Relaxed point defects in Ba4PdO6 (R-3c)

Each is one defect in a periodic cell, named by the atoms that it adds and removes. Nearby atoms may have rearranged, and its site needn't be the most stable one. Unless it was free, the lattice is the bulk crystal's, which may come from another functional.

O in place of one Pd atom (Ba24O37Pd5, charge -4), loosely relaxed in r2SCAN:
66
Lattice="5.1124 8.855 0 10.2248 0 0 0 0 -12.706" pbc="T T T"
O 9.285 4.607 -11.864
O 11.977 5.694 -11.759
Ba 7.123 6.319 -11.765
O 9.632 7.485 -11.807
Ba 11.538 2.922 -11.748
Ba 12.102 8.582 -11.632
Ba 5.161 2.96 -11.528
O 2.107 0.486 -11.239
O 8.781 1.628 -11.197
O 4.651 6.718 -11.12
Pd 10.275 5.911 -10.631
Ba 0.01 0.003 -9.876
O 6.048 1.561 -9.51
O 3.478 2.819 -9.511
O 5.859 4.401 -9.482
O 8.534 6.127 -9.455
Ba 3.793 0.01 -9.431
Ba 8.35 3.304 -9.419
O 10.913 4.303 -9.44
Ba 3.239 5.566 -9.411
O 11.297 7.276 -9.39
Pd 5.124 2.931 -8.307
O 9.567 1.552 -7.572
O 14.348 7.525 -7.583
O 6.775 8.681 -7.586
Ba 10.212 5.886 -7.492
Ba 6.444 5.961 -7.452
Ba 7.053 0.296 -7.425
Ba 1.852 2.614 -7.424
O 4.374 1.388 -7.083
O 6.841 3.071 -7.107
O 4.141 4.366 -7.125
Pd 10.227 0.012 -6.357
O 11.204 4.477 -5.575
O 8.47 5.742 -5.579
O 10.932 7.472 -5.606
Ba 8.911 2.923 -5.252
Ba 13.51 6.258 -5.274
Ba 8.266 8.552 -5.286
Ba 5.124 3 -5.188
O 8.555 0.196 -5.13
O 1.001 1.35 -5.105
O 5.78 7.321 -5.137
Pd 10.217 5.907 -4.39
Ba 6.349 0.077 -3.4
O 4.081 1.614 -3.251
O 11.873 6.051 -3.286
O 6.864 2.738 -3.248
Ba 1.938 3.327 -3.229
O 4.494 4.582 -3.213
Ba 7.055 5.575 -3.227
O 9.304 7.29 -3.193
O 9.551 4.441 -3.138
Ba 15.318 8.836 -2.903
Pd 5.159 2.967 -2.036
O 12.805 7.814 -1.639
O 10.943 1.997 -1.489
O 6.563 7.312 -1.482
Ba 10.413 6.008 -1.159
Ba 3.139 0.381 -0.963
O 5.784 1.382 -0.876
Ba 8.429 2.64 -0.918
O 6.232 4.27 -0.852
O 13.708 8.756 -0.897
O 3.494 3.217 -0.844
Ba 4.022 5.927 -0.786

O in place of one Pd atom (Ba24O37Pd5, charge -6), loosely relaxed in r2SCAN:
66
Lattice="5.1124 8.855 0 10.2248 0 0 0 0 -12.706" pbc="T T T"
O 9.535 0.427 -12.674
Ba 12.237 8.518 -11.953
O 9.395 4.564 -11.903
O 9.692 7.427 -11.927
Ba 11.672 2.917 -11.845
O 12.057 5.632 -11.782
Ba 7.192 6.245 -11.825
Ba 5.327 2.833 -11.439
O 2.207 0.494 -11.232
O 7.818 2.028 -11.168
O 4.792 6.614 -11.031
Pd 10.341 5.891 -10.697
Ba 10.119 0.108 -10.258
O 3.469 2.826 -9.471
O 10.943 4.294 -9.487
O 8.569 6.109 -9.542
O 11.339 7.287 -9.477
O 5.853 4.351 -9.386
Ba 3.271 5.557 -9.39
Ba 8.882 8.833 -9.4
O 5.897 1.508 -9.281
Ba 8.338 3.338 -9.281
Pd 5.054 2.926 -8.201
O 9.543 1.526 -7.599
Ba 10.21 5.917 -7.562
O 14.332 7.533 -7.595
O 6.75 8.675 -7.602
Ba 1.796 2.587 -7.458
Ba 6.39 6.021 -7.473
Ba 7.072 0.261 -7.419
O 4.248 1.412 -7
O 6.8 3.042 -7.031
O 4.09 4.423 -7.037
Pd 10.213 0.009 -6.351
O 11.082 4.432 -5.695
O 8.403 5.792 -5.676
O 10.929 7.466 -5.67
Ba 13.551 6.296 -5.252
Ba 8.87 2.867 -5.246
Ba 8.219 8.559 -5.24
O 8.565 0.189 -5.095
O 0.975 1.343 -5.107
Ba 5.103 2.991 -5.146
O 5.766 7.336 -5.113
Pd 10.163 5.88 -4.499
O 11.826 5.915 -3.453
Ba 1.954 3.269 -3.405
Ba 11.526 8.84 -3.372
O 9.48 4.449 -3.26
Ba 7.028 5.599 -3.263
O 4.098 1.576 -3.223
O 6.872 2.728 -3.249
O 4.483 4.574 -3.164
O 9.33 7.251 -3.221
Ba 10.066 0.036 -2.399
Pd 5.185 2.939 -2.024
O 10.964 2.355 -1.566
O 12.813 7.711 -1.64
O 6.659 7.308 -1.495
Ba 10.528 5.893 -1.268
Ba 3.278 0.321 -0.952
O 5.826 1.335 -0.948
O 6.234 4.266 -0.853
Ba 8.441 2.681 -0.84
O 3.565 3.143 -0.789
Ba 4.015 5.849 -0.726

O in place of one Pd atom (Ba24O37Pd5, charge -5, atomic moments summing to 0.9 μB), loosely relaxed in r2SCAN:
66
Lattice="5.1124 8.855 0 10.2248 0 0 0 0 -12.706" pbc="T T T"
O 9.335 4.583 -11.884
O 9.713 7.474 -11.853
Ba 11.531 2.85 -11.775
O 11.995 5.649 -11.841
Ba 7.089 6.152 -11.813
Ba 12.306 8.601 -11.746
O 7.409 2.353 -11.625
Ba 5.061 2.902 -11.576
O 2.212 0.457 -11.251
O 4.607 6.7 -11.26
O 9.292 1.433 -11.167
Pd 10.326 5.896 -10.677
Ba 5.323 8.657 -9.779
O 3.474 2.764 -9.467
Ba 8.35 3.25 -9.505
O 10.953 4.292 -9.47
O 5.827 4.395 -9.495
Ba 3.262 5.508 -9.48
O 8.561 6.104 -9.498
Ba 8.995 8.816 -9.456
O 6.018 1.514 -9.418
O 11.373 7.263 -9.444
Pd 5.12 2.909 -8.298
O 9.601 1.462 -7.586
O 14.391 7.45 -7.565
Ba 10.25 5.875 -7.542
O 6.836 8.606 -7.533
Ba 7.091 0.243 -7.427
Ba 1.857 2.574 -7.435
Ba 6.479 5.878 -7.415
O 4.374 1.353 -7.094
O 6.873 3.062 -7.12
O 4.13 4.364 -7.12
Pd 5.148 8.805 -6.337
O 11.208 4.45 -5.607
O 8.524 5.711 -5.602
O 10.97 7.424 -5.603
Ba 8.908 2.874 -5.298
Ba 13.518 6.206 -5.283
Ba 8.323 8.544 -5.275
Ba 5.123 2.939 -5.226
O 8.59 0.152 -5.119
O 1.01 1.311 -5.113
O 5.811 7.273 -5.104
Pd 10.236 5.87 -4.398
O 4.033 1.554 -3.336
O 6.837 2.69 -3.33
Ba 1.914 3.264 -3.279
O 4.456 4.571 -3.318
Ba 7.027 5.542 -3.278
Ba 11.542 8.824 -3.274
O 9.529 4.388 -3.176
O 11.898 6.014 -3.23
O 9.305 7.234 -3.202
Ba 5.128 8.806 -2.859
Pd 5.093 2.93 -2.132
O 10.936 1.963 -1.504
O 6.595 7.239 -1.472
O 13.256 8.353 -1.472
Ba 10.332 5.941 -1.169
Ba 8.374 2.588 -1.137
Ba 3.153 0.335 -0.974
O 5.664 1.327 -1.023
O 3.438 3.186 -0.971
O 6.122 4.268 -0.97
Ba 3.882 5.919 -0.945

Ba in place of one O atom (Ba25O35Pd6, charge +2), relaxed in r2SCAN:
66
Lattice="5.1124 8.855 0 10.2248 0 0 0 0 -12.706" pbc="T T T"
O 9.259 4.617 -11.992
Ba 4.862 2.857 -11.668
Ba 11.496 2.958 -11.704
O 11.941 5.652 -11.669
Ba 6.948 6.295 -11.747
O 9.549 7.446 -11.686
O 1.702 0.201 -11.584
Ba 12.092 8.532 -11.622
O 9.187 1.387 -11.542
O 4.431 7.315 -11.505
Pd 10.171 5.852 -10.583
Ba 7.988 3.419 -10.169
O 6.084 1.517 -9.719
O 5.693 4.507 -9.738
Ba 0.019 0.027 -9.635
O 3.404 2.766 -9.525
Ba 3.233 5.595 -9.494
O 8.438 6.045 -9.463
Ba 8.832 8.832 -9.53
O 11.163 7.189 -9.362
O 10.593 4.065 -9.299
Pd 5.191 2.926 -8.498
O 14.311 7.483 -7.703
O 6.823 8.71 -7.63
O 7.027 3.058 -7.517
Ba 6.857 0.094 -7.445
Ba 9.412 2.701 -7.434
Ba 10.103 5.922 -7.405
Ba 6.459 5.957 -7.387
O 4.576 1.389 -7.206
Ba 2.342 2.642 -7.18
O 4.3 4.33 -7.224
Pd 10.175 0.023 -6.496
O 11.203 4.484 -5.48
O 10.838 7.433 -5.468
O 8.432 0.383 -5.369
O 0.86 1.459 -5.294
Ba 5.449 2.996 -5.28
O 8.55 5.468 -5.333
Ba 13.56 6.2 -5.336
Ba 8.254 8.481 -5.228
O 5.87 6.905 -4.878
Ba 8.932 2.968 -4.452
Pd 10.271 5.893 -4.225
O 4.154 1.586 -3.422
O 4.459 4.438 -3.293
Ba 15.253 8.745 -3.328
Ba 1.99 3.28 -3.217
Ba 11.555 8.851 -3.211
O 6.83 2.754 -3.125
O 12.028 6.154 -3.148
O 9.263 7.299 -3.07
Ba 7.009 5.629 -3.006
O 9.729 4.457 -2.767
Pd 5.085 2.908 -2.077
O 10.851 1.52 -1.313
O 6.067 7.499 -1.25
Ba 3.177 0.316 -1.159
O 13.612 8.647 -1.224
Ba 3.779 5.891 -1.074
Ba 8.327 2.647 -0.972
O 3.327 3.088 -0.99
Ba 10.43 6.118 -1.041
O 5.735 1.31 -0.873
O 6.024 4.268 -0.788
Pd 10.195 0.007 -0.073

Ba in place of one O atom (Ba25O35Pd6, charge +4), loosely relaxed in r2SCAN:
66
Lattice="5.1124 8.855 0 10.2248 0 0 0 0 -12.706" pbc="T T T"
O 9.278 4.614 -11.98
Ba 6.986 6.286 -11.808
Ba 4.857 2.894 -11.677
Ba 11.493 2.955 -11.674
O 9.576 7.439 -11.672
O 1.725 0.187 -11.593
O 11.935 5.652 -11.641
Ba 12.089 8.537 -11.604
O 9.216 1.359 -11.486
O 4.446 7.278 -11.538
Pd 10.167 5.849 -10.57
Ba 7.964 3.413 -10.214
O 6.066 1.508 -9.712
O 5.687 4.504 -9.723
Ba 5.187 8.746 -9.693
O 3.423 2.771 -9.487
Ba 13.439 5.571 -9.488
O 8.413 6.051 -9.482
Ba 8.84 8.83 -9.533
O 10.552 4.014 -9.255
O 11.152 7.169 -9.316
Pd 5.204 2.918 -8.489
Ba 9.438 2.477 -7.617
O 14.351 7.499 -7.611
Ba 6.796 0.054 -7.45
O 7.1 3.024 -7.504
Ba 6.508 5.866 -7.492
O 6.776 8.699 -7.546
Ba 10.043 5.859 -7.398
O 4.571 1.382 -7.2
O 4.325 4.341 -7.211
Ba 2.365 2.694 -7.142
Pd 5.145 8.679 -6.313
O 11.148 4.455 -5.468
O 10.867 7.409 -5.474
O 8.515 0.232 -5.354
O 0.837 1.398 -5.309
Ba 5.445 2.984 -5.28
O 8.464 5.586 -5.318
Ba 13.452 6.149 -5.304
Ba 8.381 8.552 -5.238
O 5.869 7.26 -5.144
Ba 8.9 3.035 -4.598
Pd 10.222 5.907 -4.22
O 4.157 1.624 -3.423
O 4.485 4.513 -3.352
Ba 10.119 0.012 -3.18
O 6.86 2.778 -3.153
Ba 1.969 3.298 -3.173
Ba 11.553 8.853 -3.161
O 11.976 6.118 -3.144
O 9.258 7.317 -3.063
Ba 6.981 5.674 -3.022
O 9.609 4.474 -2.814
Pd 5.107 2.954 -2.105
O 10.862 1.561 -1.251
O 6.068 7.522 -1.276
Ba 3.204 0.343 -1.154
O 13.599 8.668 -1.181
Ba 3.764 5.894 -1.057
Ba 8.319 2.662 -0.972
O 3.355 3.13 -1.011
Ba 10.415 6.083 -1.036
O 5.739 1.372 -0.895
O 6.058 4.301 -0.827
Pd 10.204 0.011 -0.05

Ba in place of one O atom (Ba25O35Pd6, charge +3, atomic moments summing to 0.9 μB), relaxed in r2SCAN:
66
Lattice="5.1124 8.855 0 10.2248 0 0 0 0 -12.706" pbc="T T T"
O 9.272 4.611 -11.984
Ba 6.976 6.29 -11.788
Ba 4.865 2.886 -11.673
Ba 11.498 2.953 -11.682
O 11.941 5.653 -11.657
O 9.568 7.442 -11.679
O 1.712 0.189 -11.584
Ba 12.092 8.532 -11.61
O 9.207 1.369 -11.503
O 4.444 7.291 -11.529
Pd 10.173 5.847 -10.576
Ba 7.99 3.414 -10.175
O 6.085 1.509 -9.722
O 5.699 4.499 -9.726
Ba 5.16 8.781 -9.657
O 3.429 2.762 -9.503
Ba 3.221 5.57 -9.484
O 8.424 6.045 -9.483
Ba 8.838 8.828 -9.527
O 10.581 4.032 -9.272
O 11.157 7.169 -9.331
Pd 5.212 2.912 -8.493
O 14.335 7.439 -7.657
O 6.811 8.691 -7.596
Ba 9.445 2.517 -7.52
O 7.082 3.03 -7.497
Ba 6.487 5.9 -7.461
Ba 6.833 0.055 -7.442
Ba 10.053 5.866 -7.402
O 4.583 1.373 -7.206
Ba 2.369 2.672 -7.156
O 4.328 4.322 -7.213
Pd 5.11 8.739 -6.396
O 11.159 4.473 -5.467
O 10.847 7.417 -5.474
O 8.468 0.274 -5.351
O 11.052 1.445 -5.328
Ba 5.443 2.97 -5.283
O 8.49 5.563 -5.313
Ba 13.491 6.176 -5.317
Ba 8.321 8.527 -5.247
O 5.86 7.14 -5.033
Ba 8.899 3.032 -4.553
Pd 10.236 5.91 -4.217
O 4.146 1.615 -3.419
O 4.473 4.491 -3.337
Ba 10.126 0.001 -3.244
Ba 1.974 3.303 -3.192
Ba 11.553 8.853 -3.186
O 6.845 2.778 -3.141
O 11.992 6.136 -3.138
O 9.254 7.319 -3.06
Ba 6.973 5.677 -3.034
O 9.642 4.471 -2.793
Pd 5.096 2.945 -2.096
O 10.86 1.556 -1.265
O 6.066 7.521 -1.273
Ba 3.191 0.339 -1.155
O 13.604 8.667 -1.198
Ba 3.767 5.903 -1.063
Ba 8.32 2.662 -0.97
O 3.344 3.125 -1.002
Ba 10.414 6.098 -1.036
O 5.736 1.357 -0.889
O 6.045 4.3 -0.819
Pd 10.201 0.013 -0.056

Ba in place of one Pd atom (Ba25O36Pd5, charge -2), loosely relaxed in r2SCAN:
66
Lattice="5.1124 8.855 0 10.2248 0 0 0 0 -12.706" pbc="T T T"
O 9.221 4.537 -11.825
O 11.911 5.712 -11.823
O 9.548 7.452 -11.827
Ba 11.596 3.025 -11.686
Ba 7.058 6.144 -11.682
Ba 12.017 8.534 -11.688
Ba 5.106 2.958 -11.548
O 2.045 0.49 -11.228
O 8.78 1.518 -11.212
O 4.526 6.832 -11.225
Pd 10.227 5.902 -10.635
O 6.043 1.568 -9.55
O 3.447 2.838 -9.543
O 5.843 4.447 -9.545
Ba 5.121 8.842 -9.523
Ba 3.774 0.014 -9.448
Ba 8.329 3.275 -9.442
O 10.9 4.323 -9.439
Ba 3.231 5.587 -9.448
O 8.522 6.113 -9.44
O 11.256 7.279 -9.442
Pd 5.113 2.95 -8.354
O 9.551 1.553 -7.547
Ba 10.226 5.907 -7.491
O 14.325 7.49 -7.543
O 6.8 8.658 -7.541
Ba 6.99 0.297 -7.407
Ba 1.875 2.649 -7.408
Ba 6.467 5.897 -7.416
O 4.376 1.396 -7.151
O 6.825 3.087 -7.148
O 4.135 4.362 -7.148
Pd 5.112 8.854 -6.354
O 11.201 4.49 -5.557
O 8.508 5.767 -5.557
O 10.96 7.456 -5.554
Ba 8.872 2.957 -5.297
Ba 13.459 6.205 -5.294
Ba 8.346 8.559 -5.293
O 8.539 0.196 -5.165
O 1.01 1.362 -5.163
Ba 5.109 2.941 -5.214
O 5.785 7.298 -5.163
Pd 10.223 5.903 -4.351
O 4.085 1.575 -3.263
O 6.817 2.745 -3.267
Ba 12.108 3.266 -3.258
O 4.438 4.53 -3.269
Ba 7.004 5.591 -3.256
Ba 11.564 8.84 -3.256
Ba 10.221 0.002 -3.185
O 9.49 4.407 -3.16
O 11.889 6.014 -3.164
O 9.296 7.286 -3.158
Pd 5.113 2.953 -2.072
O 10.805 2.021 -1.48
O 6.566 7.342 -1.486
O 13.293 8.355 -1.478
Ba 10.234 5.902 -1.16
Ba 3.322 0.322 -1.019
Ba 8.275 2.712 -1.02
Ba 3.739 5.825 -1.021
O 5.793 1.404 -0.877
O 3.427 3.138 -0.883
O 6.115 4.321 -0.881
Ba 15.335 8.853 0.001

Pd in place of one O atom (Ba24O35Pd7, charge +2), relaxed in r2SCAN:
66
Lattice="5.1124 8.855 0 10.2248 0 0 0 0 -12.706" pbc="T T T"
O 9.269 4.589 -11.915
Ba 5.033 2.907 -11.669
Ba 11.57 2.975 -11.706
O 11.973 5.734 -11.73
Ba 6.996 6.271 -11.71
O 9.557 7.494 -11.732
O 9.221 1.411 -11.557
Ba 12.1 8.553 -11.623
O 1.685 0.215 -11.508
O 4.459 7.349 -11.466
Pd 10.233 5.885 -10.592
Ba 8.217 3.353 -9.917
O 6.098 1.488 -9.692
O 5.801 4.458 -9.692
Ba 10.168 0.076 -9.578
O 3.468 2.762 -9.57
Ba 3.242 5.581 -9.508
O 8.495 6.049 -9.452
Ba 8.816 8.814 -9.533
O 10.876 4.241 -9.431
O 11.184 7.181 -9.317
Pd 5.198 2.878 -8.482
O 14.331 7.448 -7.587
O 6.763 8.675 -7.57
Pd 9.108 1.959 -7.488
Ba 6.478 5.865 -7.476
Ba 6.768 0.034 -7.431
Ba 2.047 2.689 -7.354
O 7.108 2.97 -7.35
Ba 10.095 5.681 -7.411
O 4.449 1.371 -7.243
O 4.226 4.276 -7.25
Pd 5.096 8.753 -6.336
O 10.866 7.396 -5.487
O 11.241 4.497 -5.374
O 8.511 0.172 -5.265
O 0.893 1.375 -5.256
Ba 5.301 2.937 -5.299
O 8.498 5.684 -5.338
Ba 13.456 6.146 -5.3
Ba 8.347 8.535 -5.293
O 5.839 7.251 -5.185
Ba 8.906 3.061 -4.893
Pd 10.239 5.923 -4.21
O 4.143 1.604 -3.365
O 4.471 4.518 -3.335
Ba 6.456 0.005 -3.181
O 6.861 2.791 -3.244
Ba 15.292 8.848 -3.174
Ba 1.952 3.283 -3.147
Ba 6.991 5.656 -3.078
O 11.978 6.138 -3.083
O 9.241 7.334 -3.06
O 9.585 4.424 -2.897
Pd 5.131 2.962 -2.116
O 10.911 1.554 -1.244
O 6.113 7.505 -1.217
O 13.635 8.67 -1.19
Ba 3.236 0.327 -1.091
Ba 8.352 2.685 -1.03
O 3.411 3.142 -0.957
Ba 3.782 5.916 -1.041
Ba 10.332 6.036 -1.048
O 5.795 1.381 -0.926
O 6.104 4.33 -0.877
Pd 10.226 0.027 -0.02

Pd in place of one O atom (Ba24O35Pd7, charge -2), loosely relaxed in r2SCAN:
66
Lattice="5.1124 8.855 0 10.2248 0 0 0 0 -12.706" pbc="T T T"
O 9.172 4.662 -11.945
Ba 11.44 2.975 -11.797
O 9.51 7.59 -11.798
O 1.62 0.106 -11.693
O 11.949 5.767 -11.749
Ba 6.911 6.23 -11.697
O 9.17 1.369 -11.613
Ba 12.077 8.579 -11.631
Ba 4.83 2.853 -11.529
O 4.373 7.333 -11.505
Pd 10.179 5.955 -10.626
O 2.767 2.353 -9.958
Ba 8.1 3.409 -9.866
O 6.1 1.534 -9.656
O 5.664 4.529 -9.714
Ba 0.09 0.132 -9.624
O 10.807 4.36 -9.535
Ba 13.397 5.605 -9.52
O 8.451 6.139 -9.502
Ba 8.844 8.839 -9.489
O 11.162 7.203 -9.324
Pd 5.121 2.94 -8.43
O 14.325 7.503 -7.72
O 6.837 8.623 -7.578
Pd 9.175 1.997 -7.525
Ba 2.049 2.615 -7.454
Ba 6.831 0.053 -7.441
Ba 9.995 5.592 -7.39
Ba 6.437 5.913 -7.413
O 7.993 3.69 -7.243
O 4.118 4.321 -7.21
O 4.497 1.397 -7.129
Pd 5.113 8.812 -6.429
O 10.885 7.395 -5.49
Ba 5.451 3.047 -5.361
Ba 13.501 6.181 -5.353
O 8.468 0.191 -5.264
O 11.266 4.536 -5.336
Ba 8.341 8.521 -5.276
O 1.025 1.322 -5.176
O 8.59 5.742 -5.192
Ba 9.007 3.006 -4.86
O 5.829 6.832 -4.941
Pd 10.306 5.948 -4.162
O 4.215 1.61 -3.444
O 4.471 4.431 -3.321
Ba 5.054 8.703 -3.318
Ba 6.488 0.009 -3.201
O 6.873 2.764 -3.201
Ba 1.973 3.205 -3.233
Ba 7.03 5.6 -3.049
O 12.079 6.149 -3.043
O 9.295 7.377 -3.002
O 9.681 4.423 -2.838
Pd 5.115 2.921 -2.092
O 10.856 1.467 -1.367
O 6.049 7.421 -1.258
O 13.551 8.639 -1.274
Ba 3.206 0.312 -1.102
Ba 3.748 5.879 -1.08
Ba 8.325 2.689 -1.022
O 3.366 3.093 -0.993
Ba 10.361 6.073 -1.041
O 5.759 1.366 -0.86
O 6.019 4.263 -0.784
Pd 15.269 8.82 -0.106

Pd in place of one O atom (Ba24O35Pd7, charge +1, atomic moments summing to 0.8 μB), loosely relaxed in r2SCAN:
66
Lattice="5.1124 8.855 0 10.2248 0 0 0 0 -12.706" pbc="T T T"
O 9.271 4.594 -11.933
O 9.552 7.508 -11.752
Ba 5.033 2.911 -11.661
Ba 11.575 2.967 -11.712
O 11.973 5.737 -11.745
Ba 6.986 6.258 -11.704
O 9.222 1.412 -11.555
Ba 12.107 8.552 -11.63
O 1.695 0.213 -11.514
O 4.452 7.336 -11.473
Pd 10.231 5.898 -10.608
Ba 8.196 3.382 -9.936
O 6.093 1.502 -9.687
O 5.78 4.48 -9.696
Ba 10.185 0.066 -9.569
O 3.44 2.765 -9.581
O 10.87 4.263 -9.464
Ba 3.234 5.583 -9.51
O 8.499 6.07 -9.458
Ba 8.821 8.83 -9.536
O 11.18 7.189 -9.327
Pd 5.175 2.901 -8.481
O 14.327 7.468 -7.608
O 6.783 8.693 -7.587
Pd 8.988 1.971 -7.51
Ba 6.777 0.026 -7.417
O 7.049 3.042 -7.362
Ba 10.099 5.668 -7.416
Ba 6.46 5.9 -7.448
Ba 2.011 2.652 -7.342
O 4.45 1.378 -7.241
O 4.205 4.293 -7.248
Pd 5.098 8.802 -6.348
O 10.866 7.387 -5.497
O 11.26 4.502 -5.377
Ba 5.295 2.943 -5.305
O 8.526 5.659 -5.338
Ba 13.481 6.179 -5.31
Ba 8.32 8.521 -5.294
O 8.494 0.181 -5.233
O 0.967 1.365 -5.183
O 5.863 7.143 -5.082
Ba 8.937 3.019 -4.882
Pd 10.257 5.915 -4.213
O 4.158 1.595 -3.359
O 4.466 4.503 -3.322
Ba 6.475 0.003 -3.194
O 6.86 2.785 -3.246
Ba 1.953 3.253 -3.162
Ba 15.293 8.828 -3.196
Ba 7.007 5.632 -3.086
O 11.995 6.139 -3.079
O 9.25 7.329 -3.06
O 9.613 4.413 -2.893
Pd 5.134 2.954 -2.109
O 10.913 1.548 -1.247
O 6.121 7.495 -1.207
O 13.634 8.666 -1.186
Ba 3.232 0.327 -1.092
Ba 10.342 6.047 -1.057
Ba 8.361 2.679 -1.039
O 3.412 3.136 -0.951
Ba 3.785 5.919 -1.041
O 5.802 1.375 -0.917
O 6.105 4.323 -0.866
Pd 10.226 0.022 -0.02

Pd in place of one O atom (Ba24O35Pd7, charge -1, atomic moments summing to 0.9 μB), loosely relaxed in r2SCAN:
66
Lattice="5.1124 8.855 0 10.2248 0 0 0 0 -12.706" pbc="T T T"
O 9.207 4.626 -11.948
O 9.517 7.56 -11.79
Ba 11.506 2.968 -11.725
O 11.944 5.75 -11.747
Ba 6.936 6.243 -11.704
O 1.663 0.188 -11.581
O 9.184 1.393 -11.589
Ba 4.962 2.878 -11.646
Ba 12.092 8.551 -11.634
O 4.399 7.331 -11.514
Pd 10.177 5.931 -10.625
Ba 8.113 3.393 -9.879
O 3.111 2.677 -9.791
O 6.06 1.52 -9.683
O 5.667 4.526 -9.736
Ba 10.2 0.078 -9.585
O 10.793 4.318 -9.518
Ba 13.383 5.581 -9.512
O 8.446 6.123 -9.496
Ba 8.813 8.847 -9.527
O 11.126 7.192 -9.314
Pd 5.051 2.93 -8.517
O 14.299 7.494 -7.665
O 6.801 8.674 -7.611
Pd 9.053 1.987 -7.492
Ba 6.798 0.023 -7.434
Ba 9.972 5.577 -7.401
Ba 6.412 5.937 -7.422
Ba 1.982 2.627 -7.338
O 4.453 1.402 -7.197
O 7.627 3.509 -7.235
O 4.116 4.31 -7.244
Pd 5.099 8.829 -6.409
O 10.87 7.37 -5.522
Ba 5.431 3.015 -5.385
O 11.275 4.517 -5.366
Ba 13.516 6.179 -5.335
Ba 8.317 8.492 -5.295
O 8.465 0.18 -5.236
O 1.02 1.333 -5.163
O 8.587 5.687 -5.228
O 5.86 6.905 -4.953
Ba 8.985 2.99 -4.851
Pd 10.304 5.927 -4.186
O 4.208 1.594 -3.44
O 4.481 4.436 -3.339
Ba 5.071 8.738 -3.287
Ba 6.497 0 -3.226
O 6.872 2.761 -3.231
Ba 1.98 3.223 -3.213
Ba 7.039 5.598 -3.067
O 12.07 6.147 -3.055
O 9.292 7.356 -3.037
O 9.686 4.412 -2.856
Pd 5.133 2.917 -2.125
O 10.89 1.511 -1.309
O 6.097 7.465 -1.225
O 13.61 8.652 -1.234
Ba 3.218 0.316 -1.108
Ba 3.772 5.891 -1.084
Ba 10.355 6.057 -1.056
Ba 8.361 2.689 -1.044
O 3.391 3.097 -0.989
O 5.795 1.343 -0.909
O 6.061 4.286 -0.842
Pd 10.197 0 -0.064

Pd in place of one O atom (Ba24O35Pd7, charge -3, atomic moments summing to 1 μB), loosely relaxed in r2SCAN:
66
Lattice="5.1124 8.855 0 10.2248 0 0 0 0 -12.706" pbc="T T T"
O 9.213 4.678 -11.916
Ba 11.455 2.981 -11.792
O 9.533 7.6 -11.799
O 1.62 0.181 -11.696
O 11.969 5.789 -11.743
Ba 6.95 6.298 -11.671
O 9.16 1.389 -11.62
Ba 4.878 2.898 -11.556
Ba 12.084 8.585 -11.64
O 4.384 7.348 -11.522
Pd 10.203 5.971 -10.614
O 2.814 2.427 -9.949
Ba 8.104 3.432 -9.88
O 6.113 1.541 -9.664
O 5.68 4.546 -9.665
Ba 10.271 0.111 -9.635
Ba 3.727 0.021 -9.519
O 10.832 4.378 -9.52
Ba 13.399 5.573 -9.51
O 8.485 6.157 -9.477
O 11.181 7.224 -9.317
Pd 5.134 2.931 -8.42
O 14.303 7.461 -7.725
O 6.797 8.615 -7.627
Pd 9.182 1.987 -7.546
Ba 6.823 0.049 -7.446
Ba 2.05 2.603 -7.439
Ba 10.01 5.6 -7.381
Ba 6.443 5.879 -7.387
O 8.051 3.706 -7.278
O 4.48 1.357 -7.181
O 4.127 4.3 -7.183
Pd 5.085 8.786 -6.45
O 10.88 7.379 -5.481
O 8.446 0.161 -5.273
Ba 5.358 2.951 -5.303
O 11.279 4.517 -5.333
Ba 13.503 6.164 -5.327
Ba 8.296 8.453 -5.314
O 0.978 1.309 -5.233
O 8.587 5.689 -5.178
Ba 8.99 2.998 -4.876
O 5.833 6.85 -4.922
Pd 10.305 5.924 -4.152
O 4.009 1.451 -3.66
O 4.458 4.439 -3.321
Ba 15.265 8.734 -3.326
Ba 6.447 0.009 -3.211
O 6.892 2.731 -3.234
Ba 1.987 3.186 -3.223
Ba 7.015 5.57 -3.024
O 12.073 6.157 -3.036
O 9.283 7.331 -2.996
O 9.683 4.403 -2.833
Pd 5.111 2.916 -2.077
O 10.845 1.498 -1.375
O 6.065 7.47 -1.271
O 13.554 8.637 -1.281
Ba 3.213 0.336 -1.139
Ba 3.79 5.872 -1.061
Ba 8.293 2.723 -1.02
Ba 10.369 6.061 -1.035
O 3.334 3.122 -0.944
O 5.755 1.344 -0.845
O 6.181 4.419 -0.579
Pd 15.271 8.85 -0.119
